Relaxed structures from a DFT study of these cases:
- tricarbonyl(trimethylenemethane)ruthenium adsorbed on a full inhibitor layer of benzotriazole (bound by benzotriazole + OH* → C6H4N3* + H2O; 2.1 per nm²) on amorphous SiO2 with 4.1 OH per nm²
- the reaction [C6H4N3]* + Ru(tmm)(CO)3 → [C6H4N3]Ru(tmm)(CO)2* + CO (Ru(tmm)(CO)3 = tricarbonyl(trimethylenemethane)ruthenium) at a full inhibitor layer of benzotriazole (bound by benzotriazole + OH* → C6H4N3* + H2O; 2.1 per nm²) on amorphous SiO2 with 4.1 OH per nm²
- the reaction O-H* + Ru(tmm)(CO)3 → O-Ru(CO)3(tmm·H)* (Ru(tmm)(CO)3 = tricarbonyl(trimethylenemethane)ruthenium) at a full inhibitor layer of benzotriazole (bound by benzotriazole + OH* → C6H4N3* + H2O; 2.1 per nm²) on amorphous SiO2 with 4.1 OH per nm²
- the reaction Ru(tmm)(CO)3 → Ru(tmm)(CO)2* + CO (Ru(tmm)(CO)3 = tricarbonyl(trimethylenemethane)ruthenium) at a full inhibitor layer of benzotriazole (bound by benzotriazole + OH* → C6H4N3* + H2O; 2.1 per nm²) on amorphous SiO2 with 4.1 OH per nm²
- tricarbonyl(trimethylenemethane)ruthenium adsorbed on a full inhibitor layer of benzotriazole (bound by benzotriazole + OH* → C6H4N3* + H2O; 2.1 per nm²), less one molecule per cell, on amorphous SiO2 with 4.1 OH per nm²
- the reaction O-H* + Ru(tmm)(CO)3 → O-Ru(CO)3(tmm·H)* (Ru(tmm)(CO)3 = tricarbonyl(trimethylenemethane)ruthenium) at a full inhibitor layer of benzotriazole (bound by benzotriazole + OH* → C6H4N3* + H2O; 2.1 per nm²), less one molecule per cell, on amorphous SiO2 with 4.1 OH per nm²
- the reaction [C6H4N3]* + Ru(tmm)(CO)3 → [C6H4N3]Ru(tmm)(CO)2* + CO (Ru(tmm)(CO)3 = tricarbonyl(trimethylenemethane)ruthenium) at a full inhibitor layer of benzotriazole (bound by benzotriazole + OH* → C6H4N3* + H2O; 2.1 per nm²), less one molecule per cell, on amorphous SiO2 with 4.1 OH per nm²
- the reaction Ru(tmm)(CO)3 → Ru(tmm)(CO)2* + CO (Ru(tmm)(CO)3 = tricarbonyl(trimethylenemethane)ruthenium) at a full inhibitor layer of benzotriazole (bound by benzotriazole + OH* → C6H4N3* + H2O; 2.1 per nm²), less one molecule per cell, on amorphous SiO2 with 4.1 OH per nm²

They can include metastable forms and reference structures, such as a clean host or a free molecule. Learned potentials proposed many of the starting structures, and made any amorphous part.

A slab (C18H21N9O57Si29), relaxed in r2SCAN+rVV10 with the first 34 atoms held:
134
Lattice="12.0481 0 0 -0.1842 12.0409 0 0 0 27.5" pbc="T T F"
H 6.495 8.504 6
H 1.397 2.37 6.221
H 5.891 4.253 6.189
H 11.44 11.547 6.235
O 0.269 11.591 6.618
O 0.771 2.226 6.933
O 8.161 3.645 7.092
H 10.633 4.226 7.212
Si 6.606 3.958 7.436
Si 6.571 8.685 7.449
Si 0.771 0.764 7.654
O 7.192 10.182 7.743
H 2.94 4.14 7.884
Si 9.444 3.98 8.027
O 5.941 2.668 8.148
O 7.549 7.546 8.092
O 5.076 8.57 8.086
O 2.237 0.405 8.21
O 6.488 5.182 8.481
O 9.145 0.083 8.704
O 11.695 0.874 8.784
O 9.067 5.368 8.81
O 3.884 10.753 8.875
O 9.703 2.679 8.951
Si 7.654 6.183 8.968
Si 7.948 10.878 9
Si 3.326 0.06 9.347
Si 10.2 1.178 9.301
Si 4.285 9.267 9.312
O 8.806 9.659 9.647
O 2.968 8.441 9.835
O 6.863 11.426 10.101
O 5.329 9.28 10.562
O 2.308 11.819 10.685
Si 3.006 4.298 9.333
O 2.991 5.893 9.485
O 4.466 1.166 9.654
Si 5.36 2.514 9.669
O 4.379 3.749 9.984
O 1.793 3.601 10.154
O 7.298 6.471 10.514
Si 2.848 7.029 10.592
O 6.505 2.597 10.826
O 10.355 1.122 10.898
Si 9.221 9.485 11.207
O 1.417 6.801 11.339
O 10.708 10.008 11.486
O 11.722 3.326 11.562
O 4.138 7.04 11.591
O 8.998 3.197 11.734
Si 1.296 3.323 11.675
O 9.032 7.967 11.713
Si 7.12 11.475 11.714
Si 10.426 2.415 11.881
Si 7.675 7.113 11.935
Si 4.973 8.41 11.922
Si 7.589 2.42 12.026
Si 2.015 0.296 12.139
O 7.969 0.85 12.071
O 8.199 10.354 12.084
O 1.951 1.926 12.198
O 0.343 11.797 12.393
O 6.417 7.972 12.521
O 1.748 4.57 12.651
O 5.894 11.258 12.743
Si 1.234 6.11 12.803
Si 11.416 10.598 12.814
O 3.983 9.258 12.872
O 8.024 5.971 13.013
O 2.786 11.648 13.255
O 10.651 1.868 13.361
O 0.203 9.332 13.387
O 7.106 2.736 13.536
O 11.793 6.04 13.489
O 1.969 7.206 13.768
O 10.33 11.262 13.844
Si 3.392 10.314 13.956
Si 10.304 0.731 14.423
Si 1.175 8.506 14.388
Si 6.024 11.231 14.4
Si 8.546 5.79 14.512
O 8.944 4.276 14.775
O 6.356 0.686 14.931
Si 7.419 1.897 14.928
O 9.759 6.787 14.944
O 2.287 9.552 14.884
O 7.234 10.337 14.947
O 4.587 10.718 14.939
O 8.878 1.124 15.038
Si 11.345 6.54 14.975
H 7.202 9.371 15.055
N 0.602 1.762 15.299
O 0.147 7.824 15.463
N 11.663 0.896 15.571
H 3.254 2.692 15.641
H 9.574 4.165 15.557
N 7.205 6.308 15.57
N 6.899 7.582 15.809
C 1.6 1.359 16.103
N 6.361 5.407 16.073
C 2.91 1.855 16.237
H 6.881 3.688 16.171
N 11.671 5.292 16.221
O 7.147 2.747 16.257
C 5.772 7.513 16.546
N 11.752 11.994 16.479
N 10.769 4.371 16.589
C 5.426 6.143 16.699
C 1.152 0.233 16.848
N 0.772 5.255 16.889
H 5.249 9.572 17.016
C 3.729 1.209 17.129
C 4.99 8.529 17.123
H 4.757 1.534 17.242
C 4.273 5.751 17.395
H 4.001 4.705 17.471
C 11.368 3.678 17.565
C 0.611 4.239 17.758
C 3.87 8.124 17.804
C 1.816 11.639 17.773
C 3.273 0.1 17.893
C 3.51 6.757 17.931
H 9.928 2.156 18.142
H 3.225 8.872 18.248
C 10.906 2.585 18.317
H 1.473 10.788 18.349
H 2.592 6.515 18.45
H 3.783 11.675 18.584
C 1.476 3.718 18.74
H 2.46 4.132 18.91
C 11.773 2.09 19.257
C 1.013 2.652 19.469
H 11.479 1.235 19.852
H 1.65 2.21 20.223

A slab (C18H21N9O57Si29), relaxed in r2SCAN+rVV10 with the first 34 atoms held:
134
Lattice="12.0481 0 0 -0.1842 12.0409 0 0 0 27.5" pbc="T T F"
H 6.495 8.504 6
H 1.397 2.37 6.221
H 5.891 4.253 6.189
H 11.44 11.547 6.235
O 0.269 11.591 6.618
O 0.771 2.226 6.933
O 8.161 3.645 7.092
H 10.633 4.226 7.212
Si 6.606 3.958 7.436
Si 6.571 8.685 7.449
Si 0.771 0.764 7.654
O 7.192 10.182 7.743
H 2.94 4.14 7.884
Si 9.444 3.98 8.027
O 5.941 2.668 8.148
O 7.549 7.546 8.092
O 5.076 8.57 8.086
O 2.237 0.405 8.21
O 6.488 5.182 8.481
O 9.145 0.083 8.704
O 11.695 0.874 8.784
O 9.067 5.368 8.81
O 3.884 10.753 8.875
O 9.703 2.679 8.951
Si 7.654 6.183 8.968
Si 7.948 10.878 9
Si 3.326 0.06 9.347
Si 10.2 1.178 9.301
Si 4.285 9.267 9.312
O 8.806 9.659 9.647
O 2.968 8.441 9.835
O 6.863 11.426 10.101
O 5.329 9.28 10.562
O 2.308 11.819 10.685
Si 3.009 4.299 9.332
O 3 5.895 9.479
O 4.467 1.165 9.654
Si 5.363 2.512 9.673
O 4.38 3.747 9.985
O 1.791 3.609 10.152
O 7.305 6.46 10.52
Si 2.85 7.028 10.588
O 6.503 2.595 10.839
O 10.351 1.12 10.899
Si 9.218 9.477 11.206
O 1.415 6.799 11.326
O 10.708 9.997 11.47
O 11.716 3.325 11.556
O 4.136 7.039 11.591
Si 1.29 3.326 11.671
O 9.029 7.96 11.718
Si 7.119 11.469 11.714
O 8.997 3.19 11.756
Si 10.427 2.409 11.888
Si 7.668 7.11 11.942
Si 4.968 8.412 11.92
Si 7.587 2.411 12.041
Si 2.009 0.301 12.134
O 7.969 0.843 12.074
O 8.199 10.348 12.083
O 1.949 1.93 12.191
O 0.335 11.802 12.37
O 6.413 7.979 12.512
O 1.733 4.573 12.65
O 5.89 11.253 12.74
Si 1.224 6.114 12.791
Si 11.421 10.594 12.79
O 3.972 9.262 12.862
O 7.993 5.981 13.045
O 2.774 11.651 13.254
O 10.676 1.86 13.366
O 0.225 9.337 13.354
O 11.772 6.066 13.457
O 7.111 2.717 13.559
O 1.962 7.203 13.76
O 10.334 11.247 13.823
Si 3.381 10.315 13.948
Si 10.322 0.711 14.415
Si 1.173 8.508 14.373
Si 6.022 11.203 14.397
Si 8.529 5.787 14.537
O 8.942 4.278 14.811
O 6.381 0.646 14.945
Si 7.434 1.866 14.944
Si 11.334 6.554 14.95
O 9.745 6.79 14.946
O 2.284 9.549 14.881
O 7.2 10.252 14.923
O 4.576 10.712 14.934
O 8.894 1.095 15.024
H 7.084 9.288 15.002
N 0.648 1.661 15.304
O 0.126 7.844 15.438
N 11.669 0.843 15.578
H 9.58 4.186 15.59
N 7.202 6.265 15.635
H 3.337 2.477 15.665
N 6.669 7.485 15.686
C 1.624 1.215 16.113
N 11.701 5.298 16.169
C 2.954 1.652 16.254
O 7.159 2.672 16.295
H 7.069 3.649 16.325
N 6.679 5.374 16.476
N 11.71 11.934 16.491
N 10.794 4.412 16.61
C 5.715 7.385 16.635
N 0.848 5.223 16.747
H 4.776 9.347 16.748
C 1.121 0.113 16.861
C 5.724 6.054 17.131
C 4.803 8.336 17.129
C 3.738 0.971 17.151
H 4.778 1.254 17.267
C 11.442 3.704 17.544
C 0.716 4.218 17.633
C 1.752 11.482 17.791
C 3.046 11.925 17.914
C 4.839 5.637 18.138
C 3.933 7.903 18.098
H 9.998 2.242 18.251
C 11.001 2.638 18.346
H 1.369 10.646 18.364
C 1.637 3.668 18.543
H 4.871 4.623 18.517
H 3.199 8.595 18.493
H 2.651 4.035 18.596
C 3.952 6.576 18.601
H 3.717 11.427 18.606
C 11.918 2.125 19.228
C 1.191 2.635 19.328
H 3.239 6.306 19.37
H 11.637 1.291 19.86
H 1.871 2.171 20.031

A slab (C24H27N9O59RuSi29), relaxed in r2SCAN+rVV10 with the first 34 atoms held:
149
Lattice="12.0481 0 0 -0.1842 12.0409 0 0 0 30" pbc="T T F"
H 6.495 8.504 6
H 1.397 2.37 6.221
H 5.891 4.253 6.189
H 11.44 11.547 6.235
O 0.269 11.591 6.618
O 0.771 2.226 6.933
O 8.161 3.645 7.092
H 10.633 4.226 7.212
Si 6.606 3.958 7.436
Si 6.571 8.685 7.449
Si 0.771 0.764 7.654
O 7.192 10.182 7.744
H 2.94 4.14 7.884
Si 9.444 3.98 8.027
O 5.941 2.668 8.148
O 7.549 7.546 8.092
O 5.076 8.57 8.086
O 2.237 0.405 8.21
O 6.488 5.182 8.481
O 9.145 0.083 8.704
O 11.695 0.874 8.784
O 9.067 5.368 8.81
O 3.884 10.753 8.875
O 9.703 2.679 8.951
Si 7.654 6.183 8.968
Si 7.948 10.878 9.001
Si 3.326 0.06 9.346
Si 10.2 1.178 9.301
Si 4.285 9.267 9.312
O 8.806 9.659 9.647
O 2.968 8.441 9.835
O 6.863 11.426 10.101
O 5.329 9.28 10.562
O 2.308 11.819 10.685
Si 3.011 4.294 9.33
O 3.028 5.892 9.457
O 4.47 1.16 9.653
Si 5.362 2.51 9.666
O 4.376 3.738 9.99
O 1.788 3.609 10.148
O 7.296 6.468 10.513
Si 2.857 7.019 10.569
O 6.524 2.601 10.8
O 10.353 1.116 10.903
Si 9.194 9.49 11.218
O 1.412 6.764 11.276
O 10.67 10.032 11.523
O 11.735 3.295 11.59
O 4.135 7.036 11.582
O 9.016 3.194 11.738
Si 1.309 3.315 11.672
O 9.018 7.97 11.721
Si 7.1 11.491 11.714
Si 10.432 2.394 11.908
Si 7.671 7.097 11.939
Si 4.973 8.403 11.92
Si 7.594 2.436 12.011
Si 2.003 0.294 12.135
O 7.958 0.86 12.083
O 8.159 10.35 12.092
O 1.974 1.924 12.193
O 0.321 11.816 12.373
O 6.411 7.955 12.527
O 1.768 4.566 12.639
O 5.848 11.302 12.718
Si 1.238 6.102 12.753
Si 11.391 10.636 12.835
O 3.991 9.255 12.875
O 8.028 5.943 13.003
O 2.758 11.63 13.252
O 10.627 1.866 13.405
O 11.793 6.032 13.422
O 0.175 9.371 13.423
O 7.083 2.801 13.498
O 1.975 7.227 13.679
O 10.328 11.311 13.888
Si 3.381 10.305 13.952
Si 1.178 8.492 14.351
Si 5.967 11.311 14.376
Si 10.223 0.761 14.487
Si 8.537 5.816 14.515
O 8.932 4.309 14.844
O 6.248 0.778 14.876
Si 7.33 1.973 14.906
Si 11.345 6.507 14.914
O 9.769 6.806 14.885
O 2.283 9.532 14.877
O 7.211 10.452 14.909
O 4.561 10.745 14.934
O 8.776 1.177 15.03
H 7.182 9.484 14.995
N 0.559 1.536 15.287
H 3.305 2.164 15.4
O 0.191 7.754 15.417
N 7.2 6.405 15.533
H 9.476 4.229 15.683
H 10.768 9.657 15.736
N 11.497 0.961 15.755
N 6.203 5.574 15.844
N 7.02 7.681 15.876
H 6.722 3.787 16.054
N 11.659 5.244 16.135
H 8.986 9.392 16.068
C 1.495 1.278 16.213
C 2.864 1.608 16.218
O 7.015 2.865 16.198
C 5.293 6.364 16.444
C 5.819 7.684 16.491
C 9.975 9.561 16.461
N 0.827 5.164 16.667
N 10.709 4.529 16.759
H 3.582 5.087 16.835
N 11.648 0.331 16.942
C 4.012 6.074 16.94
C 5.117 8.731 17.113
H 5.529 9.729 17.174
C 0.903 0.526 17.259
C 3.605 1.155 17.281
H 4.67 1.354 17.313
C 3.323 7.118 17.508
C 3.877 8.421 17.613
H 0.364 9.495 17.572
O 7.481 0.175 17.703
C 0.669 4.345 17.722
C 11.353 3.944 17.781
C 10.296 9.067 17.76
C 8.403 11.895 17.769
H 2.317 6.951 17.873
H 3.285 9.199 18.08
Ru 10.085 11.102 18.055
C 3.008 0.414 18.336
C 11.581 9.421 18.265
C 1.67 0.097 18.356
H 8.21 9.04 18.365
C 1.591 3.938 18.704
H 2.629 4.238 18.669
C 9.224 9.209 18.71
C 10.871 3.125 18.818
H 9.836 2.813 18.856
H 3.639 0.09 19.155
H 1.037 11.574 19.162
H 11.831 9.162 19.288
C 1.096 3.164 19.721
H 9.413 8.96 19.748
C 11.781 2.769 19.781
C 10.271 11.771 19.803
H 1.761 2.836 20.511
H 11.46 2.162 20.615
O 10.305 12.008 20.933

A slab (C19H24N6O61RuSi29), relaxed in r2SCAN+rVV10 with the first 34 atoms held:
140
Lattice="12.0481 0 0 -0.1842 12.0409 0 0 0 30" pbc="T T F"
H 6.495 8.504 6
H 1.397 2.37 6.221
H 5.891 4.253 6.189
H 11.44 11.547 6.236
O 0.269 11.591 6.618
O 0.771 2.226 6.933
O 8.161 3.645 7.092
H 10.633 4.226 7.212
Si 6.606 3.958 7.436
Si 6.571 8.685 7.449
Si 0.771 0.764 7.654
O 7.192 10.182 7.744
H 2.94 4.14 7.884
Si 9.444 3.98 8.027
O 5.941 2.668 8.148
O 7.549 7.546 8.092
O 5.076 8.57 8.086
O 2.237 0.405 8.21
O 6.488 5.182 8.481
O 9.145 0.083 8.704
O 11.695 0.874 8.784
O 9.067 5.368 8.81
O 3.884 10.753 8.875
O 9.703 2.679 8.951
Si 7.654 6.183 8.968
Si 7.948 10.878 9.001
Si 3.326 0.06 9.346
Si 10.2 1.178 9.301
Si 4.285 9.267 9.312
O 8.806 9.659 9.647
O 2.968 8.441 9.835
O 6.863 11.426 10.101
O 5.329 9.28 10.562
O 2.308 11.819 10.685
Si 3.009 4.304 9.331
O 3.003 5.898 9.477
O 4.466 1.166 9.655
Si 5.356 2.515 9.663
O 4.38 3.75 9.985
O 1.798 3.608 10.154
O 7.31 6.445 10.524
Si 2.844 7.029 10.59
O 6.513 2.605 10.809
O 10.346 1.114 10.899
Si 9.206 9.478 11.212
O 1.407 6.802 11.313
O 11.714 3.319 11.536
O 10.688 10.013 11.48
O 4.132 7.04 11.592
O 9.009 3.196 11.744
Si 1.285 3.336 11.669
O 9.023 7.96 11.714
Si 7.11 11.474 11.716
Si 10.433 2.405 11.88
Si 4.975 8.403 11.921
Si 7.596 2.422 11.998
Si 7.679 7.088 11.95
Si 2.001 0.305 12.129
O 7.967 0.852 12.057
O 8.178 10.345 12.092
O 1.932 1.937 12.209
O 0.325 11.808 12.337
O 6.415 7.955 12.518
O 1.689 4.585 12.654
Si 1.173 6.133 12.782
Si 11.434 10.595 12.79
O 5.885 11.299 12.761
O 3.998 9.266 12.873
O 8.024 5.963 13.056
O 2.767 11.648 13.24
O 0.227 9.332 13.335
O 10.684 1.866 13.369
O 11.714 6.142 13.404
O 7.11 2.745 13.512
O 1.947 7.197 13.754
O 10.369 11.258 13.841
Si 3.357 10.309 13.939
Si 10.286 0.709 14.404
Si 1.152 8.495 14.373
Si 5.962 11.254 14.418
Si 8.532 5.9 14.582
O 8.808 1.037 14.922
Si 7.396 1.854 14.865
O 9.714 6.961 14.871
O 2.266 9.544 14.867
O 4.527 10.743 14.946
O 6.268 0.72 14.965
O 9.093 4.464 15.004
Si 11.293 6.545 14.952
O 7.155 10.335 14.968
H 7.036 9.386 15.159
O 0.114 7.843 15.44
H 8.604 3.861 15.607
N 7.081 6.296 15.556
N 11.436 0.953 15.724
N 0.527 0.259 15.76
N 6.596 7.512 15.799
N 6.265 5.283 15.871
H 11.123 4.558 15.953
O 11.633 5.376 16.007
O 7.369 2.844 16.14
H 6.799 3.659 16.072
H 10.173 9.331 16.097
C 5.377 7.277 16.337
H 9.102 10.799 16.349
C 5.165 5.873 16.366
N 11.356 2.017 16.528
C 1.256 0.906 16.687
H 3.8 4.239 16.824
C 3.964 5.309 16.83
C 4.396 8.159 16.823
H 4.548 9.228 16.822
C 9.827 10.11 16.763
H 2.959 11.865 16.795
C 2.555 0.653 17.167
C 0.491 2.005 17.171
C 3.008 6.19 17.269
C 3.23 7.593 17.278
H 2.051 5.811 17.608
H 2.441 8.239 17.646
H 11.819 8.7 17.827
C 10.668 10.535 17.837
O 8.9 6.443 18.004
C 3.037 1.515 18.121
C 1.001 2.871 18.155
H 9.57 0.168 18.343
C 8.996 7.545 18.308
H 4.035 1.364 18.517
H 0.415 3.703 18.525
C 11.436 9.497 18.452
O 6.316 10.292 18.457
C 2.269 2.606 18.611
C 7.388 9.914 18.602
C 10.065 11.465 18.74
Ru 9.214 9.382 18.78
H -0.05 9.727 19.349
H 2.706 3.247 19.368
H 10.599 11.737 19.642
C 9.24 9.145 20.682
O 9.294 9.022 21.818

A slab (C19H24N6O61RuSi29), relaxed in r2SCAN+rVV10 with the first 34 atoms held:
140
Lattice="12.0481 0 0 -0.1842 12.0409 0 0 0 30" pbc="T T F"
H 6.495 8.504 6
H 1.397 2.37 6.221
H 5.891 4.253 6.189
H 11.44 11.547 6.236
O 0.269 11.591 6.618
O 0.771 2.226 6.933
O 8.161 3.645 7.092
H 10.633 4.226 7.212
Si 6.606 3.958 7.436
Si 6.571 8.685 7.449
Si 0.771 0.764 7.654
O 7.192 10.182 7.744
H 2.94 4.14 7.884
Si 9.444 3.98 8.027
O 5.941 2.668 8.148
O 7.549 7.546 8.092
O 5.076 8.57 8.086
O 2.237 0.405 8.21
O 6.488 5.182 8.481
O 9.145 0.083 8.704
O 11.695 0.874 8.784
O 9.067 5.368 8.81
O 3.884 10.753 8.875
O 9.703 2.679 8.951
Si 7.654 6.183 8.968
Si 7.948 10.878 9.001
Si 3.326 0.06 9.346
Si 10.2 1.178 9.301
Si 4.285 9.267 9.312
O 8.806 9.659 9.647
O 2.968 8.441 9.835
O 6.863 11.426 10.101
O 5.329 9.28 10.562
O 2.308 11.819 10.685
Si 3.01 4.303 9.331
O 3.004 5.897 9.477
O 4.466 1.165 9.655
Si 5.356 2.515 9.662
O 4.38 3.75 9.985
O 1.799 3.604 10.153
O 7.309 6.447 10.523
Si 2.846 7.028 10.589
O 6.516 2.604 10.802
O 10.348 1.113 10.9
Si 9.206 9.479 11.213
O 1.409 6.801 11.312
O 11.717 3.318 11.537
O 10.686 10.016 11.491
O 4.134 7.039 11.59
O 9.012 3.197 11.74
Si 1.289 3.334 11.668
O 9.023 7.96 11.713
Si 7.11 11.477 11.716
Si 10.435 2.405 11.88
Si 7.68 7.088 11.949
Si 4.976 8.402 11.921
Si 7.598 2.424 11.993
Si 2 0.3 12.131
O 7.967 0.854 12.058
O 8.175 10.344 12.092
O 1.932 1.933 12.209
O 0.325 11.805 12.354
O 6.416 7.953 12.52
O 1.697 4.584 12.651
Si 1.181 6.131 12.782
Si 11.426 10.596 12.805
O 5.882 11.303 12.756
O 4 9.264 12.874
O 8.029 5.959 13.049
O 2.767 11.644 13.242
O 10.682 1.867 13.369
O 11.725 6.134 13.407
O 0.216 9.333 13.357
O 7.104 2.756 13.501
O 1.951 7.2 13.751
Si 3.36 10.305 13.943
O 10.355 11.262 13.851
Si 10.275 0.717 14.407
Si 1.154 8.492 14.381
Si 5.96 11.267 14.413
Si 8.548 5.893 14.571
O 8.798 1.059 14.923
Si 7.383 1.87 14.857
O 9.728 6.95 14.867
O 2.272 9.539 14.872
O 4.532 10.742 14.946
O 6.254 0.737 14.954
O 9.098 4.452 14.99
Si 11.306 6.536 14.955
O 7.168 10.377 14.974
H 7.092 9.423 15.156
O 0.127 7.831 15.453
H 8.599 3.858 15.595
N 7.116 6.308 15.562
N 11.427 0.946 15.728
N 0.453 0.158 15.843
N 6.252 5.324 15.846
N 6.689 7.538 15.839
H 11.185 4.516 15.921
H 6.77 3.677 16.048
O 11.643 5.364 16.008
O 7.343 2.866 16.128
H 10.573 9.591 16.296
N 11.444 2.085 16.429
C 5.182 5.953 16.36
C 5.465 7.346 16.376
H 9.17 10.778 16.422
C 1.235 0.825 16.712
H 3.732 4.38 16.765
C 3.955 5.438 16.809
C 4.539 8.259 16.91
H 4.752 9.318 16.949
C 9.718 9.951 16.853
H 2.83 11.637 16.933
C 0.568 2.028 17.085
C 2.506 0.507 17.222
C 3.05 6.354 17.286
C 3.347 7.741 17.353
H 2.075 6.015 17.616
C 8.993 9.041 17.682
H 10.644 7.639 17.826
H 2.599 8.411 17.758
C 1.147 2.929 17.997
C 3.06 1.405 18.099
H 7.427 10.483 18.083
H 0.632 3.834 18.29
C 9.783 8.049 18.34
H 4.039 1.206 18.518
C 2.385 2.595 18.488
C 7.981 9.646 18.492
O 1.092 10.051 18.849
C -0.048 10.125 18.941
Ru 10.098 10.158 19.046
C 10.07 0.017 19.143
H 9.312 7.406 19.073
O 9.918 1.15 19.189
H 2.873 3.256 19.195
H 7.464 9.04 19.226
C 9.95 9.813 20.924
O 9.834 9.572 22.037

A slab (C19H24N6O61RuSi29), relaxed in r2SCAN+rVV10 with the first 34 atoms held:
140
Lattice="12.0481 0 0 -0.1842 12.0409 0 0 0 30" pbc="T T F"
H 6.495 8.504 6
H 1.397 2.37 6.221
H 5.891 4.253 6.189
H 11.44 11.547 6.236
O 0.269 11.591 6.618
O 0.771 2.226 6.933
O 8.161 3.645 7.092
H 10.633 4.226 7.212
Si 6.606 3.958 7.436
Si 6.571 8.685 7.449
Si 0.771 0.764 7.654
O 7.192 10.182 7.744
H 2.94 4.14 7.884
Si 9.444 3.98 8.027
O 5.941 2.668 8.148
O 7.549 7.546 8.092
O 5.076 8.57 8.086
O 2.237 0.405 8.21
O 6.488 5.182 8.481
O 9.145 0.083 8.704
O 11.695 0.874 8.784
O 9.067 5.368 8.81
O 3.884 10.753 8.875
O 9.703 2.679 8.951
Si 7.654 6.183 8.968
Si 7.948 10.878 9.001
Si 3.326 0.06 9.346
Si 10.2 1.178 9.301
Si 4.285 9.267 9.312
O 8.806 9.659 9.647
O 2.968 8.441 9.835
O 6.863 11.426 10.101
O 5.329 9.28 10.562
O 2.308 11.819 10.685
Si 3.01 4.304 9.331
O 3.005 5.899 9.477
O 4.466 1.166 9.655
Si 5.356 2.515 9.663
O 4.38 3.75 9.985
O 1.798 3.608 10.153
O 7.311 6.446 10.524
Si 2.844 7.029 10.589
O 6.512 2.604 10.808
O 10.346 1.114 10.9
Si 9.207 9.479 11.212
O 1.407 6.801 11.31
O 11.714 3.319 11.533
O 10.688 10.016 11.483
O 4.132 7.039 11.591
O 9.008 3.197 11.74
Si 1.286 3.336 11.667
O 9.024 7.961 11.714
Si 7.11 11.475 11.716
Si 10.432 2.407 11.878
Si 4.975 8.402 11.921
Si 7.596 2.423 11.997
Si 7.68 7.088 11.951
Si 2.001 0.304 12.129
O 7.966 0.853 12.059
O 8.178 10.345 12.092
O 1.932 1.937 12.208
O 0.324 11.811 12.342
O 6.415 7.954 12.518
O 1.689 4.585 12.653
Si 1.173 6.133 12.78
Si 11.43 10.599 12.795
O 5.885 11.298 12.76
O 3.998 9.266 12.873
O 8.027 5.964 13.056
O 2.766 11.647 13.24
O 0.222 9.336 13.342
O 10.681 1.871 13.368
O 11.714 6.14 13.402
O 7.11 2.749 13.51
O 1.945 7.199 13.75
O 10.362 11.264 13.842
Si 3.358 10.308 13.94
Si 10.284 0.716 14.405
Si 1.15 8.496 14.374
Si 5.963 11.256 14.417
Si 8.533 5.901 14.583
O 8.809 1.051 14.93
Si 7.393 1.861 14.864
O 9.717 6.958 14.874
O 2.267 9.542 14.868
O 4.528 10.743 14.946
O 6.268 0.724 14.961
O 9.089 4.462 15.003
Si 11.296 6.54 14.951
O 7.158 10.344 14.972
H 7.048 9.394 15.166
O 0.116 7.838 15.441
H 8.598 3.866 15.613
N 7.085 6.305 15.556
N 11.445 0.956 15.717
N 0.513 0.224 15.773
N 6.622 7.526 15.817
H 11.145 4.542 15.943
N 6.252 5.303 15.858
O 11.64 5.37 16.003
O 7.355 2.851 16.139
H 6.783 3.663 16.065
H 10.134 9.329 16.102
C 5.163 5.905 16.363
C 5.4 7.306 16.354
H 9.074 10.797 16.394
N 11.399 2.039 16.499
C 1.259 0.865 16.691
H 3.766 4.291 16.797
C 3.952 5.358 16.82
C 9.811 10.106 16.782
H 2.917 11.757 16.835
C 4.438 8.198 16.857
H 4.612 9.264 16.872
C 0.53 2.001 17.147
C 2.543 0.574 17.186
C 3.014 6.25 17.274
C 3.262 7.648 17.305
H 2.05 5.884 17.608
H 2.487 8.303 17.685
H 11.844 8.696 17.773
C 10.688 10.527 17.828
O 8.917 6.441 18.011
C 3.051 1.438 18.125
C 1.067 2.87 18.114
C 9.036 7.536 18.332
H 9.604 0.155 18.386
C 11.479 9.489 18.413
H 4.039 1.258 18.533
H 0.51 3.732 18.461
C 2.321 2.568 18.585
O 6.361 10.264 18.604
C 7.44 9.894 18.709
Ru 9.272 9.367 18.817
C 10.116 11.452 18.755
H 2.778 3.209 19.33
H 0.024 9.719 19.29
H 10.681 11.724 19.639
C 9.376 9.115 20.714
O 9.472 8.987 21.847
